Relaxed structures from a DFT study of these cases:
- an O vacancy near the interface of amorphous HfO2 on amorphous In2O3
- an O vacancy with added F near the interface of amorphous HfO2 on amorphous In2O3

They can include metastable forms and reference structures, such as a clean host or a free molecule. Learned potentials proposed many of the starting structures, and made any amorphous part.

A periodic cell (FHf40In52O157, charge +1), relaxed in HSE06:
250
Lattice="11 0 0 0 11 0 0 0 26.2338" pbc="T T T"
O 10.882 9.494 0.027
Hf 5.517 5.534 0.344
O 9.52 7.186 0.328
Hf 7.717 8.121 0.257
O 5.793 9.47 0.29
O 10.992 4.533 0.385
O 3.825 6.482 0.546
O 1.043 0.855 0.571
In 1.758 5.69 0.646
In 9.838 0.231 0.652
O 7.739 0.838 0.743
O 2.708 3.68 0.996
O 2.749 9.714 1.11
In 5.726 0.362 1.397
In 0.752 2.898 1.407
In 4.247 8.325 1.412
O 3.779 1.297 1.603
O 6.455 7.169 1.637
O 8.624 9.333 1.718
O 9.89 1.974 1.917
In 10.693 8.343 1.93
In 7.935 2.873 2.034
O 5.556 4.639 2.113
O 1.468 7.26 2.1
In 2.098 0.175 2.451
O 6.108 2.046 2.624
In 4.188 3.099 2.69
O 0.974 4.774 2.882
O 8.276 4.748 2.959
O 0.19 10.188 3.063
O 1.34 1.977 3.289
O 5.617 10.242 3.254
In 6.562 5.927 3.433
O 4.163 7.621 3.399
In 7.442 9.236 3.376
In 10.133 5.364 3.618
In 2.329 6.499 3.808
O 10.046 7.471 3.792
In 10.271 1.504 3.946
O 8.232 2.064 4.12
O 3.469 4.545 4.158
O 7.177 7.582 4.474
O 2.627 10.606 4.515
In 6.311 1.006 4.568
O 4.338 2.049 4.649
In 1.565 3.645 4.635
O 10.427 3.473 4.81
In 4.163 9.105 4.878
In 0.736 9.619 5.027
O 7.833 10.486 4.973
O 2.181 8.094 5.318
O 6.38 5.03 5.41
In 8.261 3.599 5.557
O 1.261 5.624 5.556
O 10.662 0.497 5.692
O 9.173 5.505 5.651
In 8.928 7.533 5.677
In 4.752 3.763 5.808
In 3.162 0.924 6.125
O 6.653 2.406 6.241
O 5.026 10.724 6.189
O 1.788 2.58 6.406
O 10.305 8.943 6.476
O 4.573 7.957 6.655
In 8.938 10.601 6.673
In 10.726 4.951 6.952
In 2.565 6.776 7.001
In 5.966 6.375 7.126
O 4.125 5.254 7.209
O 7.515 7.887 7.189
O 9.593 3.15 7.449
In 0.301 1.622 7.52
O 4.165 2.401 7.471
O 1.853 10.961 7.614
In 5.948 1.411 7.896
In 5.659 9.382 7.883
O 1.499 5.048 8.124
O 7.356 10.801 8.104
O 9.975 6.446 8.256
O 10.075 0.152 8.385
In 2.936 3.679 8.549
In 0.321 9.338 8.545
O 7.21 5.21 8.624
O 1.613 7.728 8.585
O 4.682 0.002 9.045
In 8.194 7.212 9.092
O 5.88 7.753 9.165
O 1.468 2.231 9.348
In 8.652 3.546 9.35
In 2.639 0.425 9.591
O 6.57 2.444 9.612
In 0.567 6.097 9.647
O 9.507 8.887 9.687
O 10.38 4.405 10.046
In 8.597 10.842 9.996
O 3.996 4.359 10.151
In 5.99 4.541 10.205
O 1.284 10.066 10.357
O 9.274 1.848 10.623
In 5.566 0.9 10.892
O 6.644 10.082 10.939
In 0.348 2.929 11.085
O 7.841 7.345 11.21
In 5.633 8.075 11.214
O 3.596 1.3 11.268
O 7.774 4.311 11.328
O 0.348 7.16 11.388
O 1.641 4.772 11.567
O 3.518 7.552 11.558
In 1.829 8.639 11.718
O 5.675 5.968 11.754
In 9.597 8.285 11.817
In 3.609 5.451 11.998
O 9.031 10.324 12.065
In 8.29 2.647 12.431
O 6.706 1.295 12.541
O 0.955 1.63 12.713
In 7.598 5.886 12.784
O 10.238 3.695 12.885
In 0.175 5.537 12.918
In 3.048 2.251 13.042
F 2.822 9.938 13.041
O 4.459 3.721 13.111
O 5.701 8.831 13.246
O 0.174 9.027 13.237
In 7.184 10.347 13.198
In 10.537 0.014 13.278
O 9.449 6.787 13.401
O 9.277 1.582 13.987
O 7.265 3.676 14.21
O 3.958 6.06 14.193
O 1.632 3.93 14.251
Hf 0.155 2.659 14.587
O 6.526 6.262 14.581
O 3.638 1.142 14.681
O 0.778 6.441 14.703
O 8.776 9.287 14.677
Hf 5.374 4.363 14.808
Hf 4.84 7.95 14.849
In 2.306 10.538 14.967
O 6.957 0.357 15.14
O 0.501 0.548 15.097
Hf 10.48 8.061 15.085
Hf 2.422 5.511 15.518
Hf 7.989 2.235 15.584
O 1.317 8.82 15.608
O 9.727 3.611 15.662
O 4.079 9.728 15.733
O 3.642 3.906 15.955
O 6.347 8.44 15.974
Hf 5.021 0.645 16.153
O 5.952 2.6 16.219
O 9.277 6.473 16.252
O 3.389 7.2 16.352
Hf 7.287 6.802 16.543
Hf 8.144 10.069 16.485
O 9.174 0.84 16.571
O 0.945 2.418 16.593
O 5.812 5.337 16.718
O 10.121 9.352 16.886
Hf 9.457 4.687 17.311
Hf 0.121 0.754 17.389
O 1.753 5.039 17.369
Hf 2.222 8.448 17.395
O 8.082 3.205 17.469
O 6.293 10.697 17.472
O 3.737 1.11 17.606
Hf 2.618 3.11 17.639
O 1.62 10.412 17.735
O 7.946 8.339 17.808
Hf 6.296 3.959 18.017
O 0.649 7.441 18.11
O 7.73 5.578 18.283
O 4.456 3.394 18.55
O 10.66 4.401 18.802
Hf 9.928 8.593 18.833
O 8.528 10.368 18.804
O 1.555 1.632 18.932
O 10.138 1.519 19.038
O 3.194 9.027 19.129
Hf 6.617 9.648 19.119
Hf 2.983 0.122 19.349
Hf 1.242 5.785 19.391
O 5.885 7.806 19.357
O 2.187 3.862 19.618
O 3.152 6.305 19.555
O 5.001 10.631 19.943
O 9.064 7.191 19.951
Hf 0.297 2.877 20.136
O 6.166 4.441 20.089
O 10.544 9.876 20.24
Hf 7.169 6.378 20.271
Hf 8.988 0.561 20.436
Hf 4.149 3.604 20.528
Hf 4.053 7.686 20.501
O 7.247 1.758 20.611
O 0.516 7.394 20.631
O 3.729 1.642 20.765
O 7.246 10.194 21.049
O 0.335 4.864 21.171
O 1.974 10.7 21.198
O 9.649 2.415 21.343
O 8.472 5.089 21.301
O 5.486 6.668 21.512
Hf 5.68 0.718 21.557
Hf 0.877 9.058 21.743
Hf 7.47 3.456 21.848
Hf 9.937 6.492 21.86
O 1.153 2.424 21.981
O 3.247 4.666 21.959
O 7.82 7.528 22.046
O 2.801 8.043 22.039
O 5.413 2.801 22.15
O 9.361 0.065 22.38
O 10.031 8.475 22.651
O 4.288 10.903 22.744
Hf 2.52 1.03 22.81
Hf 8.07 9.515 22.899
Hf 1.366 4.403 23.003
O 6.467 4.773 23.173
O 0.708 6.421 23.162
Hf 10.269 1.724 23.289
Hf 6.466 6.794 23.414
O 6.809 0.286 23.505
O 8.251 2.74 23.516
Hf 4.453 4.374 23.627
O 6.164 8.822 23.637
O 0.862 0.542 23.812
O 3.034 2.788 23.811
O 1.154 8.986 23.843
O 9.294 6.223 23.943
O 10.806 3.591 23.98
O 4.565 6.415 23.998
Hf 2.61 7.274 24.024
O 2.534 5.189 24.469
Hf 5.03 10.277 24.561
Hf 10.47 7.841 24.722
O 8.573 8.961 24.812
O 3.166 0.432 24.88
O 3.503 8.909 24.923
O 9.392 1.065 25.018
Hf 7.468 1.72 25.107
In 9.438 4.635 25.282
O 6.887 6.543 25.435
O 4.993 3.893 25.529
Hf 1.772 10.116 25.54
O 5.511 1.113 25.582
O 1.252 7.28 25.605
In 3.569 2.248 25.884
O 7.902 3.518 26.17

A periodic cell (FHf40In52O158, charge -1), relaxed in r2SCAN:
251
Lattice="11 0 0 0 11 0 0 0 26.2338" pbc="T T T"
O 7.759 3.701 0.004
O 9.56 7.115 0.229
Hf 7.72 8.082 0.227
Hf 5.814 5.327 0.342
O 5.807 9.361 0.307
O 0.008 4.54 0.387
In 1.891 5.593 0.414
O 4.062 6.271 0.412
O 1.025 0.824 0.571
In 9.801 0.208 0.666
O 7.698 0.897 0.75
O 2.709 3.626 0.979
O 2.727 9.705 1.081
In 4.077 8.164 1.212
In 5.705 0.256 1.432
In 0.739 2.89 1.437
O 3.765 1.23 1.601
O 6.773 6.887 1.556
O 8.66 9.373 1.609
In 10.84 8.244 1.826
O 9.882 1.963 1.933
O 1.72 7.181 1.89
In 7.889 2.833 2.087
O 5.601 4.499 2.138
In 2.107 0.138 2.489
O 6.085 1.93 2.667
In 4.194 3.001 2.725
O 0.976 4.729 2.891
O 0.259 10.074 3.022
O 8.185 4.644 3.192
O 4.438 7.396 3.2
O 1.348 1.948 3.309
In 7.593 9.266 3.344
O 5.661 10.161 3.31
In 6.342 6.005 3.455
In 10.126 5.342 3.623
In 2.446 6.303 3.626
O 10.026 7.431 3.611
In 10.277 1.456 3.995
O 8.235 1.961 4.105
O 3.485 4.484 4.138
O 7.143 7.64 4.432
O 2.74 10.544 4.512
In 6.331 0.944 4.637
O 4.34 2.024 4.683
In 1.542 3.625 4.684
In 4.266 8.982 4.705
O 10.393 3.444 4.818
O 2.351 7.897 4.906
In 0.829 9.469 5
O 7.931 10.458 4.981
In 8.172 3.691 5.353
O 6.311 5.112 5.421
O 1.198 5.628 5.545
In 8.863 7.529 5.62
O 10.808 0.46 5.713
O 9.171 5.521 5.658
In 4.753 3.76 5.849
In 3.221 0.887 6.177
O 6.687 2.482 6.215
O 10.258 8.851 6.329
O 5.175 10.828 6.251
O 1.869 2.628 6.439
O 4.589 8.021 6.575
In 9.078 10.568 6.683
In 2.498 6.868 6.926
F 1.785 9.137 6.867
In 10.713 4.927 6.961
O 4.064 5.304 7.201
In 5.912 6.399 7.206
O 7.511 7.9 7.187
O 4.256 2.446 7.506
O 9.705 3.101 7.542
In 0.38 1.664 7.606
O 2.03 0.29 7.808
In 6.031 1.413 7.878
In 5.731 9.4 7.853
O 1.459 4.983 8.128
O 7.478 10.815 8.098
O 10.034 6.419 8.283
O 10.238 0.068 8.413
In 2.949 3.693 8.53
O 7.241 5.188 8.615
In 0.519 9.287 8.634
O 1.726 7.583 8.764
O 4.765 0.021 9.076
In 8.267 7.189 9.058
O 5.872 7.712 9.1
In 8.711 3.545 9.375
O 1.498 2.308 9.49
O 6.663 2.411 9.623
In 2.709 0.504 9.742
In 0.64 6.046 9.713
O 9.623 8.85 9.678
In 8.69 10.813 9.979
O 4.032 4.249 10.18
In 6.026 4.483 10.195
O 10.34 4.49 10.236
O 1.415 10.039 10.483
O 9.355 1.827 10.654
In 5.642 0.841 10.889
O 6.719 10.011 10.895
In 0.346 2.927 11.149
O 7.924 7.328 11.158
In 5.683 8.039 11.162
O 3.599 7.464 11.309
O 7.795 4.263 11.351
O 3.676 1.19 11.452
O 0.476 7.157 11.476
O 1.691 4.717 11.623
O 5.739 5.932 11.731
In 9.704 8.275 11.789
In 2.006 8.607 11.866
In 3.662 5.449 11.963
O 9.073 10.297 12.051
O 6.759 1.207 12.548
In 8.302 2.601 12.456
In 7.657 5.899 12.729
O 0.963 1.595 12.781
In 0.197 5.529 12.933
O 10.23 3.686 12.954
In 3.028 2.317 13.103
O 4.489 3.738 13.129
O 5.847 8.675 13.212
In 7.22 10.256 13.207
In 10.516 0.012 13.318
O 0.209 9.056 13.307
O 9.487 6.819 13.406
O 3.126 9.101 13.567
O 9.272 1.56 14.043
O 7.218 3.512 14.207
O 3.98 6.108 14.172
O 1.636 3.896 14.267
O 3.641 1.053 14.643
Hf 0.127 2.656 14.638
O 6.718 6.051 14.583
O 0.772 6.429 14.746
Hf 4.53 8.112 14.711
O 8.734 9.3 14.683
Hf 5.416 4.348 14.812
In 2.248 10.459 14.831
Hf 10.444 8.044 15.115
O 6.889 0.362 15.162
O 0.495 0.549 15.168
Hf 2.436 5.519 15.518
Hf 7.935 2.216 15.627
O 9.688 3.643 15.679
O 1.204 8.842 15.714
O 6.167 8.447 15.87
O 3.611 3.882 15.951
O 3.859 9.772 16.092
Hf 4.931 0.634 16.2
O 5.901 2.615 16.277
O 9.233 6.553 16.269
O 3.346 7.192 16.341
Hf 7.151 6.858 16.448
Hf 8.081 10.085 16.481
O 9.129 0.844 16.613
O 0.89 2.451 16.636
O 5.706 5.382 16.718
O 10.059 9.409 16.9
Hf 9.394 4.76 17.291
Hf 0.079 0.76 17.409
O 1.731 5.066 17.364
Hf 2.274 8.535 17.37
O 8.04 3.247 17.488
O 6.253 10.735 17.497
O 3.667 1.182 17.644
Hf 2.574 3.137 17.646
O 7.862 8.388 17.761
O 1.521 10.427 17.878
Hf 6.24 3.997 18
O 0.657 7.493 18.11
O 7.651 5.631 18.247
O 4.403 3.449 18.562
O 10.606 4.459 18.79
Hf 9.922 8.627 18.797
O 8.488 10.389 18.836
O 1.496 1.675 18.974
O 10.074 1.565 19.056
Hf 6.582 9.682 19.126
O 3.174 9.062 19.181
Hf 1.208 5.831 19.345
O 5.847 7.843 19.332
Hf 2.926 0.164 19.365
O 3.143 6.288 19.54
O 2.133 3.9 19.631
O 9.062 7.198 19.897
O 4.967 10.711 19.929
Hf 0.237 2.929 20.131
O 6.149 4.45 20.086
Hf 7.154 6.396 20.196
O 10.512 9.903 20.238
Hf 8.946 0.596 20.445
Hf 4.104 3.657 20.527
Hf 4.032 7.687 20.466
O 7.209 1.79 20.611
O 0.511 7.414 20.619
O 3.676 1.697 20.794
O 7.192 10.239 21.073
O 0.285 4.899 21.176
O 1.929 10.757 21.212
O 8.44 5.125 21.273
O 9.579 2.486 21.367
O 5.479 6.65 21.444
Hf 5.63 0.765 21.548
Hf 0.853 9.092 21.699
Hf 7.456 3.489 21.837
Hf 9.915 6.518 21.817
O 1.09 2.457 21.989
O 3.195 4.703 21.97
O 7.8 7.582 21.992
O 2.797 8.095 22.003
O 5.38 2.841 22.16
O 9.338 0.112 22.394
O 10.023 8.511 22.612
O 4.264 10.914 22.745
Hf 2.471 1.056 22.818
Hf 8.062 9.54 22.89
Hf 1.324 4.425 22.993
O 0.712 6.464 23.144
O 6.45 4.8 23.164
Hf 10.219 1.788 23.314
Hf 6.427 6.825 23.332
O 6.795 0.332 23.549
O 8.198 2.798 23.549
Hf 4.444 4.387 23.614
O 6.146 8.853 23.605
O 2.996 2.809 23.804
O 4.507 6.448 23.84
O 1.167 9.054 23.791
O 0.812 0.612 23.854
O 9.297 6.25 23.871
Hf 2.613 7.313 23.947
O 10.762 3.657 23.999
O 2.506 5.204 24.496
Hf 5.021 10.279 24.549
Hf 10.483 7.859 24.656
O 8.588 8.975 24.78
O 3.142 0.424 24.852
O 3.515 8.881 24.951
O 9.34 1.141 25.057
Hf 7.399 1.764 25.116
In 9.41 4.76 25.342
O 6.901 6.559 25.315
O 5.046 3.788 25.458
Hf 1.737 10.135 25.532
O 5.479 1.05 25.624
O 1.281 7.329 25.555
In 3.565 2.215 25.88
O 10.867 9.472 26.217

A periodic cell (FHf40In52O158, charge -1), relaxed in r2SCAN:
251
Lattice="11 0 0 0 11 0 0 0 26.2338" pbc="T T T"
O 10.904 9.476 0.021
O 0.034 4.531 0.23
Hf 5.38 5.531 0.216
Hf 7.738 8.193 0.231
O 5.85 9.512 0.214
O 9.519 7.178 0.282
O 1.091 0.821 0.536
In 9.821 0.224 0.58
O 3.778 6.574 0.626
O 7.723 0.878 0.693
In 1.694 5.744 0.819
O 2.75 3.701 0.974
O 2.792 9.658 1.139
In 5.744 0.402 1.359
In 0.751 2.902 1.354
In 4.408 8.386 1.534
O 3.787 1.285 1.571
O 8.695 9.438 1.645
O 9.905 1.964 1.819
O 6.541 7.47 1.817
In 7.963 2.911 1.998
O 5.559 4.766 2.035
In 10.675 8.428 1.985
O 1.37 7.271 2.312
In 2.152 0.16 2.463
O 6.094 2.131 2.553
In 4.185 3.168 2.632
O 0.915 4.67 2.698
O 8.299 4.748 3.034
O 0.24 10.21 3.161
O 5.658 10.209 3.154
O 1.358 1.946 3.257
In 7.481 9.11 3.314
In 6.599 5.984 3.424
O 4.2 7.668 3.512
In 10.219 5.422 3.683
O 9.714 7.507 3.662
In 10.271 1.39 3.852
O 8.24 1.985 4
In 2.402 6.59 3.987
O 3.417 4.642 4.143
In 6.351 1.004 4.497
O 4.308 2.157 4.549
O 2.735 10.593 4.51
In 1.521 3.637 4.563
O 10.379 3.4 4.667
O 7.01 7.629 4.654
O 7.967 10.431 4.845
In 4.367 9.178 4.971
In 0.904 9.713 5.189
O 0.925 5.626 5.262
In 8.325 3.606 5.431
O 6.428 5.061 5.354
O 2.297 8.092 5.543
O 10.719 0.53 5.682
In 4.778 3.851 5.74
O 9.168 5.541 5.729
In 8.922 7.587 5.665
O 5.155 10.917 6.018
In 3.249 1 6.087
O 6.707 2.465 6.122
O 1.822 2.662 6.4
O 10.396 8.919 6.47
In 9 10.589 6.603
O 4.742 8.176 6.829
In 10.766 5.032 7.015
O 4.255 5.399 7.145
In 6.121 6.446 7.067
In 2.882 7.019 7.298
O 7.661 7.972 7.299
O 4.245 2.515 7.367
O 9.685 3.135 7.365
In 0.331 1.62 7.488
O 1.902 10.933 7.506
In 6.019 1.464 7.785
O 1.664 5.207 8.014
O 7.448 10.887 7.971
In 5.907 9.37 8.245
O 10.198 6.576 8.332
O 10.139 0.104 8.368
In 2.914 3.636 8.482
O 7.382 5.147 8.531
In 0.298 9.253 8.597
O 4.681 0.119 8.815
O 1.794 7.839 8.831
In 8.319 7.101 9.14
O 5.939 7.441 9.152
O 1.494 2.181 9.29
In 8.699 3.436 9.268
O 6.697 2.415 9.53
In 2.639 0.312 9.565
In 0.769 6.043 9.743
O 9.55 8.855 9.724
O 10.484 4.332 9.837
In 8.624 10.802 9.951
O 4.068 4.251 10.053
In 6.072 4.506 10.08
O 6.677 9.886 10.357
O 1.208 10.083 10.471
O 9.357 1.759 10.629
In 5.47 0.592 10.798
F 4.022 9.699 10.901
In 0.331 2.873 11.038
O 3.583 1.354 11.173
O 3.527 7.165 11.237
O 7.942 7.267 11.214
In 5.576 7.902 11.165
O 7.868 4.211 11.251
O 1.641 4.661 11.474
O 0.507 7.157 11.47
In 2.152 8.61 11.624
O 5.763 5.793 11.761
In 9.716 8.242 11.822
In 3.669 5.244 11.934
O 8.942 10.229 12.063
O 6.709 0.98 12.37
In 8.197 2.493 12.356
O 0.945 1.58 12.69
In 7.713 5.782 12.715
O 10.22 3.666 12.834
In 0.253 5.488 12.94
In 3.027 2.153 13
O 4.426 3.623 13.127
O 5.797 8.659 13.142
In 10.507 0.016 13.181
In 7.211 10.167 13.336
O 9.527 6.746 13.411
O 0.118 9.058 13.351
O 3.031 8.936 13.517
O 9.24 1.534 13.956
O 7.152 3.383 14.088
O 1.581 3.916 14.204
O 4.024 6.014 14.195
O 3.629 0.916 14.544
Hf 0.096 2.639 14.564
O 6.806 5.918 14.583
Hf 4.467 8.04 14.687
Hf 5.393 4.287 14.788
O 0.786 6.41 14.753
O 8.637 9.168 14.755
In 2.184 10.34 14.757
O 6.881 0.337 15.145
O 0.487 0.529 15.077
Hf 10.433 8.003 15.104
Hf 2.427 5.471 15.519
Hf 7.926 2.198 15.581
O 9.655 3.625 15.615
O 6.095 8.344 15.827
O 1.174 8.793 15.755
O 3.576 3.805 15.919
O 3.817 9.721 16.048
Hf 4.886 0.576 16.165
O 5.892 2.585 16.233
O 9.253 6.521 16.291
O 3.315 7.158 16.32
Hf 7.149 6.81 16.414
Hf 8.076 10.073 16.51
O 9.129 0.832 16.558
O 0.872 2.422 16.579
O 5.684 5.34 16.69
O 10.058 9.425 16.922
Hf 9.391 4.721 17.274
Hf 0.085 0.712 17.353
O 8.025 3.217 17.447
O 1.741 5.037 17.37
Hf 2.273 8.496 17.397
O 6.205 10.659 17.451
O 3.651 1.138 17.601
Hf 2.557 3.089 17.624
O 7.822 8.348 17.746
O 1.534 10.384 17.877
Hf 6.23 3.973 17.981
O 7.639 5.596 18.235
O 0.656 7.473 18.17
O 4.394 3.407 18.535
O 10.604 4.423 18.777
Hf 9.906 8.591 18.794
O 8.441 10.365 18.797
O 1.499 1.638 18.932
O 10.09 1.499 19.005
Hf 6.542 9.634 19.111
O 3.178 8.994 19.228
Hf 2.916 0.113 19.367
Hf 1.206 5.797 19.38
O 5.827 7.796 19.411
O 2.124 3.857 19.619
O 3.149 6.234 19.596
O 9.07 7.143 19.891
O 4.96 10.707 19.884
Hf 0.241 2.884 20.101
O 6.125 4.444 20.073
Hf 7.142 6.369 20.222
O 10.482 9.838 20.243
Hf 8.934 0.56 20.395
Hf 4.085 3.618 20.502
O 7.197 1.753 20.561
Hf 4.026 7.616 20.568
O 0.534 7.369 20.709
O 3.651 1.659 20.782
O 7.17 10.188 21.041
O 0.295 4.88 21.173
O 1.929 10.687 21.198
O 9.579 2.443 21.294
O 8.429 5.096 21.292
Hf 5.626 0.728 21.526
O 5.494 6.615 21.585
Hf 7.447 3.441 21.799
Hf 9.889 6.503 21.847
Hf 0.851 9.05 21.763
O 3.207 4.681 21.945
O 1.093 2.419 21.959
O 7.815 7.562 21.974
O 5.377 2.809 22.126
O 2.788 7.973 22.116
O 9.318 0.076 22.336
O 10.018 8.489 22.66
O 4.257 10.862 22.703
Hf 2.481 1.018 22.799
Hf 8.045 9.519 22.868
Hf 1.313 4.409 23.004
Hf 10.236 1.726 23.236
O 6.485 4.723 23.21
O 0.537 6.374 23.296
Hf 6.606 6.727 23.445
O 6.782 0.265 23.476
O 8.212 2.708 23.458
Hf 4.442 4.365 23.58
O 6.189 8.762 23.651
O 0.813 0.523 23.765
O 2.99 2.781 23.792
O 10.721 3.604 23.919
O 9.044 6.274 23.892
O 1.167 8.954 23.865
Hf 2.651 7.26 24.103
O 4.665 6.358 24.152
O 2.547 5.196 24.415
Hf 5.049 10.261 24.526
Hf 10.476 7.832 24.726
O 3.143 0.391 24.84
O 8.602 9.018 24.799
O 3.55 8.884 24.931
O 9.365 1.07 24.967
Hf 7.434 1.744 25.071
In 9.397 4.695 25.25
O 5.481 1.124 25.521
O 4.956 3.849 25.487
O 6.871 6.565 25.552
Hf 1.811 10.057 25.585
O 1.283 7.303 25.671
In 3.522 2.212 25.859
O 7.881 3.537 26.125

A periodic cell (FHf40In52O158, charge +1), relaxed in r2SCAN:
251
Lattice="11 0 0 0 11 0 0 0 26.2338" pbc="T T T"
O 10.874 9.467 0.018
O 9.517 7.126 0.247
Hf 7.724 8.138 0.21
O 5.842 9.464 0.261
O 10.991 4.535 0.398
Hf 5.574 5.449 0.356
In 1.79 5.66 0.432
In 9.835 0.216 0.586
O 1.07 0.795 0.568
O 3.883 6.406 0.647
O 7.736 0.853 0.723
O 2.734 3.643 0.994
O 2.775 9.617 1.108
In 5.754 0.323 1.389
In 0.773 2.879 1.416
In 4.354 8.301 1.396
O 3.791 1.221 1.601
O 6.5 7.219 1.71
O 8.674 9.313 1.684
O 9.908 1.947 1.866
In 10.7 8.282 1.913
In 7.948 2.842 2.022
O 1.425 7.129 2.019
O 5.6 4.598 2.149
In 2.128 0.091 2.434
O 6.113 1.999 2.624
In 4.214 3.009 2.701
O 1.065 4.645 2.91
O 8.364 4.692 2.986
O 0.21 10.114 3.115
O 1.345 1.859 3.285
O 5.681 10.144 3.254
In 6.679 5.869 3.44
O 4.096 7.648 3.427
In 7.526 9.096 3.365
In 2.554 6.222 3.478
In 10.232 5.289 3.704
O 9.94 7.386 3.735
In 10.247 1.353 3.879
O 8.231 1.954 4.068
O 3.486 4.414 4.201
O 2.716 10.519 4.468
In 6.374 0.92 4.565
O 7.138 7.524 4.584
O 4.365 1.948 4.663
O 10.398 3.338 4.724
In 1.55 3.462 4.657
In 4.374 9.12 4.873
O 7.937 10.385 4.946
In 0.804 9.72 5.119
O 6.451 4.921 5.364
O 1.719 6.51 5.446
In 8.344 3.495 5.545
O 0.799 5.379 5.492
O 10.689 0.489 5.711
In 9.018 7.471 5.683
In 4.831 3.668 5.834
O 9.162 5.425 5.854
F 2.389 8.678 6.097
In 3.218 0.839 6.162
O 6.704 2.33 6.232
O 5.132 10.671 6.199
O 1.842 2.546 6.473
O 10.421 8.872 6.475
O 4.746 7.864 6.609
In 8.99 10.501 6.698
In 6.181 6.29 7.055
O 7.662 7.898 7.233
In 10.631 4.906 7.331
O 4.327 5.168 7.289
In 2.898 6.811 7.267
O 9.581 2.992 7.422
O 4.217 2.315 7.476
In 0.324 1.56 7.564
O 1.874 10.934 7.617
In 5.999 1.325 7.888
In 5.771 9.287 7.945
O 1.659 5.111 8.071
O 7.412 10.742 8.105
O 10.133 0.049 8.413
O 10.201 6.639 8.408
In 2.965 3.596 8.536
O 7.357 5.14 8.581
In 0.357 9.183 8.626
O 1.841 7.739 8.778
O 4.698 10.911 9.011
O 5.954 7.584 9.138
In 8.297 7.163 9.151
In 8.643 3.394 9.344
O 1.516 2.17 9.371
In 2.645 0.32 9.607
O 6.614 2.374 9.601
O 10.509 4.301 9.684
In 0.836 6.068 9.788
O 9.555 8.867 9.762
In 8.629 10.787 10.023
In 6.031 4.526 10.135
O 4.039 4.205 10.177
O 1.311 9.997 10.474
O 9.342 1.79 10.644
O 6.681 9.976 10.826
In 5.582 0.775 10.867
In 0.337 2.923 11.051
O 7.918 7.289 11.231
In 5.689 7.98 11.198
O 3.607 1.099 11.325
O 7.85 4.26 11.252
O 3.569 7.416 11.286
O 1.634 4.761 11.475
O 0.451 7.162 11.499
O 5.742 5.868 11.75
In 9.675 8.275 11.871
In 1.994 8.611 11.878
In 3.656 5.407 11.976
O 9.019 10.303 12.095
In 8.258 2.593 12.421
O 6.721 1.185 12.5
O 0.97 1.648 12.723
O 10.218 3.717 12.79
In 7.68 5.819 12.771
In 3.057 2.205 13.009
In 0.228 5.535 12.997
O 4.413 3.71 13.124
O 5.817 8.695 13.201
In 10.518 0.045 13.288
O 0.192 9.082 13.314
In 7.193 10.262 13.257
O 9.491 6.789 13.444
O 3.11 9.103 13.561
O 9.278 1.614 14.001
O 7.197 3.548 14.131
O 1.546 4.03 14.214
O 3.975 6.107 14.172
O 3.652 1.034 14.599
Hf 0.118 2.699 14.599
O 6.705 6.061 14.59
Hf 4.514 8.126 14.731
O 8.711 9.3 14.704
Hf 5.375 4.365 14.808
O 0.782 6.508 14.769
In 2.239 10.463 14.84
O 6.895 0.402 15.147
O 0.503 0.594 15.116
Hf 10.434 8.079 15.151
Hf 2.419 5.556 15.539
Hf 7.933 2.262 15.594
O 9.675 3.705 15.616
O 1.192 8.882 15.74
O 3.568 3.891 15.923
O 6.151 8.463 15.864
O 3.859 9.795 16.089
Hf 4.922 0.66 16.196
O 5.894 2.659 16.232
O 9.234 6.589 16.289
O 3.335 7.227 16.341
Hf 7.143 6.88 16.448
Hf 8.078 10.13 16.491
O 9.131 0.894 16.576
O 0.877 2.491 16.59
O 5.684 5.4 16.71
O 10.055 9.458 16.911
Hf 9.395 4.785 17.28
Hf 0.079 0.794 17.39
O 8.034 3.281 17.447
O 1.728 5.1 17.381
Hf 2.264 8.563 17.398
O 6.244 10.762 17.478
O 3.659 1.218 17.622
Hf 2.56 3.162 17.645
O 7.843 8.415 17.759
O 1.528 10.461 17.872
Hf 6.235 4.029 17.997
O 0.648 7.529 18.14
O 7.644 5.653 18.244
O 4.389 3.491 18.55
O 10.599 4.484 18.789
Hf 9.899 8.651 18.8
O 8.466 10.424 18.815
O 1.489 1.713 18.941
O 10.076 1.578 19.035
Hf 6.564 9.703 19.117
O 3.166 9.076 19.208
Hf 2.918 0.191 19.364
Hf 1.199 5.859 19.372
O 5.837 7.86 19.368
O 2.12 3.925 19.643
O 3.144 6.292 19.578
O 9.056 7.213 19.903
O 4.958 10.753 19.897
Hf 0.23 2.954 20.124
O 6.131 4.49 20.084
Hf 7.142 6.422 20.214
O 10.489 9.915 20.241
Hf 8.934 0.62 20.425
Hf 4.08 3.703 20.521
Hf 4.032 7.696 20.502
O 7.197 1.813 20.591
O 0.51 7.431 20.665
O 3.666 1.733 20.775
O 7.174 10.25 21.058
O 0.277 4.927 21.188
O 1.923 10.778 21.2
O 9.575 2.504 21.336
O 8.423 5.148 21.291
Hf 5.612 0.798 21.521
O 5.479 6.672 21.522
Hf 0.838 9.124 21.713
Hf 7.444 3.502 21.826
Hf 9.892 6.545 21.833
O 1.087 2.487 21.99
O 3.191 4.742 22.002
O 7.798 7.603 21.996
O 2.787 8.087 22.032
O 5.366 2.872 22.15
O 9.321 0.131 22.369
O 10.008 8.537 22.64
O 4.257 10.936 22.723
Hf 2.461 1.069 22.819
Hf 8.042 9.565 22.876
Hf 1.304 4.451 23.011
O 6.463 4.784 23.216
O 0.63 6.461 23.223
Hf 10.228 1.798 23.272
Hf 6.494 6.801 23.388
O 6.784 0.322 23.52
O 8.2 2.775 23.506
Hf 4.445 4.391 23.621
O 6.166 8.83 23.647
O 0.804 0.61 23.813
O 3.001 2.816 23.824
O 1.162 9.051 23.797
O 9.181 6.29 23.894
O 10.74 3.67 23.998
O 4.562 6.429 23.991
Hf 2.636 7.324 23.967
O 2.484 5.234 24.523
Hf 5.031 10.308 24.518
Hf 10.474 7.871 24.669
O 8.582 9.021 24.809
O 3.132 0.403 24.865
O 3.545 8.894 24.906
O 9.361 1.129 25.008
Hf 7.432 1.763 25.087
In 9.39 4.756 25.333
O 4.974 3.878 25.524
O 6.863 6.558 25.457
O 5.484 1.121 25.585
O 1.304 7.412 25.578
Hf 1.788 10.047 25.558
In 3.547 2.208 25.877
O 7.822 3.6 26.187
